Relaxed structures: Pm-3m Ti3AlN(100) on P-4m2 AlInAs2(001) [zincblende (100)]

2 cells of Ti3AlN(100) on 2 of AlInAs2(001), with [01-1] along [110]; the film is strained by +0.7% and +0.7% in the plane and −0.6% along its normal. The learned potential PET-MAD placed the film on the substrate, for up to three pairs of terminations. DFT then relaxed up to 6 Å on each side of the interface, with the rest of the substrate held and the rest of the film rigid, and the same atoms of each slab alone.

The interface (14 Al, 16 As, 8 In, 6 N and 18 Ti atoms), relaxed in r2SCAN+rVV10:
62
Lattice="4.1398 4.1398 0 -4.1398 4.1398 0 0 0 48" pbc="T T F"
In -0.003 0.006 7.134
As 0 2.473 7.334
As 0.002 5.818 7.334
Al -2.069 6.206 8.761
Al 2.068 6.207 8.763
As -2.086 4.137 10.136
As 2.087 4.136 10.135
In 0 0 11.733
In 0 4.14 11.733
As 0 2.07 13.334
As 0 6.21 13.334
Al -2.07 2.07 14.682
Al 2.07 2.07 14.682
As -2.07 4.14 16.03
As 2.07 4.14 16.03
In 0 0 17.631
In 0 4.14 17.631
As 0 2.07 19.232
As 0 6.21 19.232
Al -2.07 2.07 20.58
Al 2.07 2.07 20.58
As -2.07 4.14 21.928
As 2.07 4.14 21.928
In 0 0 23.529
In 0 4.14 23.529
As 0 2.094 25.13
As 0 6.186 25.13
Al -2.07 2.07 26.498
Al 2.07 2.07 26.499
As -2.489 4.14 27.862
As 2.489 4.14 27.862
In -0.001 4.14 28.589
Ti -2.035 4.141 30.555
Ti 2.035 4.141 30.554
Al 0 2.07 30.674
Al 0 6.212 30.674
Ti 0 0 32.6
N -2.073 4.141 32.574
N 2.072 4.141 32.574
Ti -2.07 2.071 32.651
Ti 2.069 2.071 32.651
Ti 0 4.142 32.736
Al -0.001 2.073 34.639
Ti -2.095 4.141 34.631
Ti 2.094 4.141 34.631
Al -0.001 6.21 34.639
Ti -2.069 2.074 36.664
Ti 2.071 2.074 36.664
N -2.071 4.144 36.665
Ti -0.002 4.14 36.663
N 2.069 4.144 36.665
Ti 4.137 4.141 36.663
Al 0.001 2.075 38.705
Ti -2.071 4.146 38.697
Ti 2.069 4.146 38.697
Al 0.001 6.215 38.705
Ti -0.001 0.005 40.546
Ti -2.071 2.072 40.544
Ti 2.069 2.072 40.544
Ti -0.001 4.144 40.546
N -2.068 4.142 40.876
N 2.071 4.142 40.876

The strained slab of Pm-3m Ti3AlN(100) alone (6 Al, 6 N and 18 Ti atoms), relaxed in r2SCAN+rVV10:
30
Lattice="4.1398 4.1398 0 -4.1398 4.1398 0 0 0 24" pbc="T T F"
Al -0.001 2.071 6.905
Ti -2.07 4.14 6.869
Ti 2.069 4.14 6.869
Al -0.001 6.21 6.905
N -2.071 4.141 8.843
N 2.069 4.141 8.843
Ti -0.001 0.001 8.926
Ti -2.071 2.071 8.926
Ti 2.069 2.071 8.926
Ti -0.001 4.14 8.926
Al -0.001 2.071 10.898
Ti -2.071 4.14 10.888
Ti 2.069 4.14 10.888
Al -0.001 6.211 10.898
Ti -2.069 2.073 12.922
Ti 2.07 2.073 12.922
N -2.071 4.142 12.923
Ti -0.003 4.139 12.921
N 2.069 4.142 12.923
Ti 4.137 4.139 12.921
Al 0.001 2.074 14.963
Ti -2.071 4.144 14.955
Ti 2.069 4.144 14.955
Al 0.001 6.213 14.963
Ti -0.001 0.003 16.804
Ti -2.072 2.071 16.802
Ti 2.068 2.071 16.802
Ti -0.001 4.143 16.804
N -2.069 4.141 17.134
N 2.071 4.141 17.134

The interface (14 Al, 16 As, 8 In, 6 N and 18 Ti atoms), relaxed in r2SCAN+rVV10:
62
Lattice="4.1398 4.1398 0 -4.1398 4.1398 0 0 0 46.08" pbc="T T F"
In -0.003 0.006 6.518
As 0 2.473 6.718
As 0.002 5.818 6.718
Al -2.069 6.206 8.145
Al 2.068 6.207 8.147
As -2.086 4.137 9.52
As 2.087 4.136 9.519
In 0 0 11.117
In 0 4.14 11.117
As 0 2.07 12.718
As 0 6.21 12.718
Al -2.07 2.07 14.066
Al 2.07 2.07 14.066
As -2.07 4.14 15.414
As 2.07 4.14 15.414
In 0 0 17.015
In 0 4.14 17.015
As 0 2.07 18.616
As 0 6.21 18.616
Al -2.07 2.07 19.964
Al 2.07 2.07 19.964
As -2.07 4.14 21.312
As 2.07 4.14 21.312
In 0 0 22.913
In 0 4.14 22.913
As 0.018 2.119 24.578
As 0.02 6.161 24.576
Al -2.053 2.074 25.984
Al -2.052 6.2 25.982
In 0.395 4.139 27.025
As 3.092 4.136 27.06
As -2.264 4.138 27.455
Ti 1.781 2.502 29.081
Ti 1.782 5.772 29.08
Ti -4.059 4.137 29.31
N -0.271 2.049 29.442
N -0.27 6.226 29.442
Ti -0.613 4.138 29.569
Al 1.676 4.137 31.395
Ti -0.362 1.964 31.454
Al -2.419 4.138 31.532
Ti -0.361 6.312 31.454
Ti -0.494 4.137 33.423
N -0.36 2.071 33.504
Ti 1.709 2.237 33.495
Ti 3.931 4.137 33.508
Ti 1.709 6.037 33.495
N -0.36 6.203 33.504
Ti -0.339 2.067 35.54
Al -2.411 4.137 35.521
Al 1.729 4.137 35.521
Ti -0.339 6.207 35.54
N -0.344 2.066 37.576
Ti 1.725 2.064 37.559
Ti -0.34 4.136 37.557
Ti 3.8 4.136 37.557
N -0.344 6.206 37.576
Ti 1.725 6.204 37.559
Al -2.41 4.136 39.496
Al 1.729 4.136 39.496
Ti -0.342 2.064 39.566
Ti -0.342 6.204 39.566

The strained slab of Pm-3m Ti3AlN(100) alone (6 Al, 6 N and 18 Ti atoms), relaxed in r2SCAN+rVV10:
30
Lattice="4.1398 4.1398 0 -4.1398 4.1398 0 0 0 24" pbc="T T F"
N -0.346 2.063 6.866
N -0.346 6.203 6.866
Ti 1.723 2.064 7.189
Ti -0.347 4.133 7.189
Ti 3.793 4.133 7.189
Ti 1.723 6.204 7.189
Ti -0.347 2.064 9.046
Al -2.417 4.134 9.024
Al 1.723 4.134 9.024
Ti -0.347 6.204 9.046
N -0.348 2.065 11.069
Ti 1.723 2.063 11.076
Ti -0.346 4.135 11.076
Ti 3.794 4.135 11.076
N -0.348 6.205 11.069
Ti 1.723 6.203 11.076
Ti -0.345 2.063 13.107
Al -2.417 4.133 13.087
Al 1.723 4.133 13.087
Ti -0.345 6.203 13.107
N -0.35 2.063 15.143
Ti 1.719 2.06 15.125
Ti -0.346 4.133 15.124
Ti 3.794 4.133 15.124
N -0.35 6.202 15.143
Ti 1.719 6.2 15.125
Ti -0.348 2.06 17.132
Al -2.416 4.133 17.063
Al 1.724 4.133 17.063
Ti -0.348 6.2 17.132
